Relaxed structures: Pm-3m NdZn(100) on Pmc21 AlInN2(010) [wurtzite (10-10)]

4 cells of NdZn(100) on 3 of AlInN2(010), with [011] along [001]; the film is strained by +3.9% and −4.5% in the plane and +0.7% along its normal. The learned potential PET-MAD placed the film on the substrate, for up to three pairs of terminations. DFT then relaxed up to 6 Å on each side of the interface, with the rest of the substrate held and the rest of the film rigid, and the same atoms of each slab alone.

The interface (24 Al, 24 In, 48 N, 16 Nd and 16 Zn atoms), relaxed in r2SCAN+rVV10:
128
Lattice="0 5.3682 0 -9.8641 0 0 0 0 50.4" pbc="T T F"
N -6.577 3.134 6.734
N -3.288 3.134 6.734
N 0 3.134 6.734
In -6.578 5.17 6.892
In -3.29 5.17 6.892
In -0.002 5.17 6.892
Al -8.22 2.661 7.517
Al -4.932 2.661 7.517
Al -1.644 2.661 7.517
N -8.222 0.783 7.756
N -4.934 0.783 7.756
N -1.646 0.783 7.756
N -8.221 3.475 9.282
N -4.933 3.475 9.282
N -1.645 3.475 9.282
Al -8.22 5.346 9.497
Al -4.932 5.346 9.497
Al -1.644 5.346 9.497
N -6.577 0.509 10.312
N -3.289 0.509 10.312
N -0.001 0.509 10.312
In -6.577 2.694 10.376
In -3.289 2.694 10.376
In -0.001 2.694 10.376
In -6.576 5.364 12.407
In -3.288 5.364 12.407
In 0 5.364 12.407
N -6.576 3.183 12.487
N -3.288 3.183 12.487
N 0 3.183 12.487
Al -8.22 2.673 13.35
Al -4.932 2.673 13.35
Al -1.644 2.673 13.35
N -8.22 0.796 13.503
N -4.932 0.796 13.503
N -1.644 0.796 13.503
N -8.22 3.481 15.046
N -4.932 3.481 15.046
N -1.644 3.481 15.046
Al -8.22 5.357 15.199
Al -4.932 5.357 15.199
Al -1.644 5.357 15.199
N -6.576 0.499 16.062
N -3.288 0.499 16.062
N 0 0.499 16.062
In -6.576 2.68 16.142
In -3.288 2.68 16.142
In 0 2.68 16.142
N -6.576 3.183 18.249
N -3.288 3.183 18.249
N 0 3.183 18.249
In -6.576 5.364 18.169
In -3.288 5.364 18.169
In 0 5.364 18.169
Al -8.22 2.673 19.112
Al -4.932 2.673 19.112
Al -1.644 2.673 19.112
N -8.22 0.796 19.265
N -4.932 0.796 19.265
N -1.644 0.796 19.265
N -8.22 3.481 20.808
N -4.932 3.481 20.808
N -1.644 3.481 20.808
Al -8.22 5.357 20.961
Al -4.932 5.357 20.961
Al -1.644 5.357 20.961
N -6.576 0.499 21.824
N -3.288 0.499 21.824
N 0 0.499 21.824
In -6.576 2.68 21.904
In -3.288 2.68 21.904
In 0 2.68 21.904
In -6.577 5.358 23.887
In -3.265 5.364 23.936
In -0.023 5.364 23.936
N -6.577 3.196 24
N -3.28 3.184 24.02
N -0.009 3.184 24.02
Al -8.217 2.689 24.876
Al -4.936 2.689 24.876
Al -1.645 2.664 24.923
N -8.206 0.814 24.964
N -4.948 0.814 24.963
N -1.645 0.781 25.075
Al -8.169 0.012 26.616
Al -4.984 0.012 26.615
N -8.204 3.499 26.57
N -4.95 3.499 26.569
N -1.645 3.462 26.632
Al -1.645 5.356 26.805
N -9.79 0.492 27.614
N -3.364 0.492 27.614
N -6.576 0.482 27.711
In -9.826 2.72 27.803
In -3.328 2.72 27.802
In -6.577 2.778 27.831
Nd -8.593 5.272 29.505
Nd -4.566 5.273 29.502
Nd -1.648 2.833 30.685
Nd -6.58 2.688 31.044
Zn -1.646 0.181 32.051
Zn -6.578 0.017 32.228
Zn -9.143 1.974 32.266
Zn -4.017 1.972 32.266
Nd -9.096 4.886 33.86
Nd -4.061 4.885 33.86
Nd -6.58 2.384 34.217
Nd -1.648 2.383 34.281
Zn -9.045 2.333 35.911
Zn -4.113 2.333 35.911
Zn -6.579 5.017 35.911
Zn -1.647 5.017 35.911
Nd -6.579 2.333 37.75
Nd -1.647 2.333 37.75
Nd -9.045 5.017 37.75
Nd -4.113 5.017 37.75
Zn -9.042 2.336 39.674
Zn -4.11 2.336 39.674
Zn -6.576 5.02 39.674
Zn -1.644 5.02 39.674
Nd -6.575 2.324 41.594
Nd -1.643 2.324 41.594
Nd -9.041 5.008 41.594
Nd -4.109 5.008 41.594
Zn -9.038 2.327 43.369
Zn -4.106 2.327 43.369
Zn -6.572 5.011 43.369
Zn -1.639 5.011 43.369

The strained slab of Pm-3m NdZn(100) alone (16 Nd and 16 Zn atoms), relaxed in r2SCAN+rVV10:
32
Lattice="0 5.3682 0 -9.8641 0 0 0 0 26.88" pbc="T T F"
Nd -6.587 2.556 7.194
Nd -1.65 2.554 7.195
Nd -9.051 5.238 7.195
Nd -4.118 5.239 7.194
Zn -4.119 2.557 8.843
Zn -6.584 5.242 8.846
Zn -1.653 5.239 8.848
Zn -9.05 2.555 8.851
Nd -6.583 2.557 10.728
Nd -1.654 2.556 10.727
Nd -9.05 5.24 10.727
Nd -4.119 5.241 10.728
Zn -9.051 2.558 12.538
Zn -4.119 2.558 12.538
Zn -6.585 5.242 12.538
Zn -1.653 5.242 12.538
Nd -6.585 2.558 14.376
Nd -1.653 2.558 14.376
Nd -9.051 5.242 14.376
Nd -4.119 5.242 14.376
Zn -9.047 2.562 16.3
Zn -4.115 2.562 16.3
Zn -6.581 5.246 16.3
Zn -1.649 5.246 16.3
Nd -6.58 2.549 18.22
Nd -1.648 2.549 18.22
Nd -9.046 5.233 18.22
Nd -4.114 5.233 18.22
Zn -9.043 2.553 19.995
Zn -4.111 2.553 19.995
Zn -6.577 5.237 19.995
Zn -1.645 5.237 19.995

The interface (24 Al, 24 In, 48 N, 16 Nd and 16 Zn atoms), relaxed in r2SCAN+rVV10:
128
Lattice="0 5.3682 0 -9.8641 0 0 0 0 50.4" pbc="T T F"
N -6.577 3.134 7.123
N -3.288 3.134 7.123
N 0 3.134 7.123
In -6.578 5.17 7.282
In -3.29 5.17 7.282
In -0.002 5.17 7.282
Al -8.22 2.661 7.906
Al -4.932 2.661 7.906
Al -1.644 2.661 7.906
N -8.222 0.783 8.145
N -4.934 0.783 8.145
N -1.646 0.783 8.145
N -8.221 3.475 9.671
N -4.933 3.475 9.671
N -1.645 3.475 9.671
Al -8.22 5.346 9.886
Al -4.932 5.346 9.886
Al -1.644 5.346 9.886
N -6.577 0.509 10.702
N -3.289 0.509 10.702
N -0.001 0.509 10.702
In -6.577 2.694 10.766
In -3.289 2.694 10.766
In -0.001 2.694 10.766
In -6.576 5.364 12.796
In -3.288 5.364 12.796
In 0 5.364 12.796
N -6.576 3.183 12.876
N -3.288 3.183 12.876
N 0 3.183 12.876
Al -8.22 2.673 13.739
Al -4.932 2.673 13.739
Al -1.644 2.673 13.739
N -8.22 0.796 13.892
N -4.932 0.796 13.892
N -1.644 0.796 13.892
N -8.22 3.481 15.436
N -4.932 3.481 15.436
N -1.644 3.481 15.436
Al -8.22 5.357 15.588
Al -4.932 5.357 15.588
Al -1.644 5.357 15.588
N -6.576 0.499 16.452
N -3.288 0.499 16.452
N 0 0.499 16.452
In -6.576 2.68 16.531
In -3.288 2.68 16.531
In 0 2.68 16.531
N -6.576 3.183 18.638
N -3.288 3.183 18.638
N 0 3.183 18.638
In -6.576 5.364 18.558
In -3.288 5.364 18.558
In 0 5.364 18.558
Al -8.22 2.673 19.502
Al -4.932 2.673 19.502
Al -1.644 2.673 19.502
N -8.22 0.796 19.654
N -4.932 0.796 19.654
N -1.644 0.796 19.654
N -8.22 3.481 21.198
N -4.932 3.481 21.198
N -1.644 3.481 21.198
Al -8.22 5.357 21.35
Al -4.932 5.357 21.35
Al -1.644 5.357 21.35
N -6.576 0.499 22.214
N -3.288 0.499 22.214
N 0 0.499 22.214
In -6.576 2.68 22.293
In -3.288 2.68 22.293
In 0 2.68 22.293
In -6.576 5.351 24.303
In -3.285 5.354 24.309
In -0.002 5.354 24.309
N -9.86 3.178 24.408
N -6.576 3.178 24.409
N -3.291 3.178 24.408
Al -8.216 2.657 25.28
Al -4.936 2.657 25.28
Al -1.643 2.664 25.268
N -8.218 0.78 25.381
N -4.933 0.78 25.38
N -1.643 0.788 25.392
N -8.207 3.461 26.996
N -4.945 3.462 26.996
N -1.643 3.478 26.968
Al -8.211 5.357 27.073
Al -4.94 5.357 27.072
Al -1.643 5.365 27.088
N -9.846 0.531 27.906
N -6.575 0.518 27.91
N -3.306 0.531 27.906
In -3.278 2.708 28.141
In -0.009 2.708 28.142
In -6.575 2.687 28.21
Zn -6.571 5.188 29.704
Zn -9.783 5.32 29.741
Zn -3.372 5.32 29.741
Zn -1.646 3.328 30.428
Nd -4.505 2.987 31.448
Nd -8.652 2.986 31.45
Nd -1.646 0.543 32.195
Nd -6.576 0.335 32.574
Zn -1.644 3.273 33.618
Zn -6.577 3.002 33.891
Zn -9.139 5.101 33.92
Zn -4.014 5.099 33.921
Nd -6.577 0.061 35.779
Nd -1.645 0.061 35.779
Nd -9.043 2.745 35.779
Nd -4.111 2.745 35.779
Zn -9.043 0.061 37.617
Zn -4.111 0.061 37.617
Zn -6.577 2.745 37.617
Zn -1.645 2.745 37.617
Nd -6.579 0.059 39.503
Nd -1.647 0.059 39.503
Nd -9.045 2.743 39.503
Nd -4.113 2.743 39.503
Zn -9.042 0.057 41.481
Zn -4.11 0.057 41.481
Zn -6.576 2.741 41.481
Zn -1.644 2.741 41.481
Nd -6.578 0.049 43.242
Nd -1.646 0.049 43.242
Nd -9.044 2.733 43.242
Nd -4.112 2.733 43.242

The strained slab of Pm-3m NdZn(100) alone (16 Nd and 16 Zn atoms), relaxed in r2SCAN+rVV10:
32
Lattice="0 5.3682 0 -9.8641 0 0 0 0 26.88" pbc="T T F"
Zn -6.586 3.118 7.008
Zn -1.651 3.115 7.006
Zn -9.047 4.939 7.009
Zn -4.118 4.941 7.009
Nd -6.583 0.101 8.757
Nd -1.651 0.098 8.755
Nd -9.051 2.583 8.754
Nd -4.118 2.583 8.752
Zn -6.584 2.915 10.612
Zn -1.653 2.914 10.612
Zn -9.05 5.139 10.613
Zn -4.117 5.139 10.613
Nd -6.585 0.001 12.507
Nd -1.653 0.001 12.507
Nd -9.051 2.685 12.507
Nd -4.119 2.685 12.507
Zn -9.051 0.001 14.345
Zn -4.119 0.001 14.345
Zn -6.585 2.685 14.345
Zn -1.653 2.685 14.345
Nd -9.053 2.683 16.231
Nd -4.121 2.683 16.231
Nd -6.587 5.367 16.231
Nd -1.655 5.367 16.231
Zn -6.584 2.681 18.209
Zn -1.652 2.681 18.209
Zn -9.05 5.365 18.209
Zn -4.118 5.365 18.209
Nd -9.052 2.673 19.97
Nd -4.12 2.673 19.97
Nd -6.586 5.357 19.97
Nd -1.653 5.357 19.97
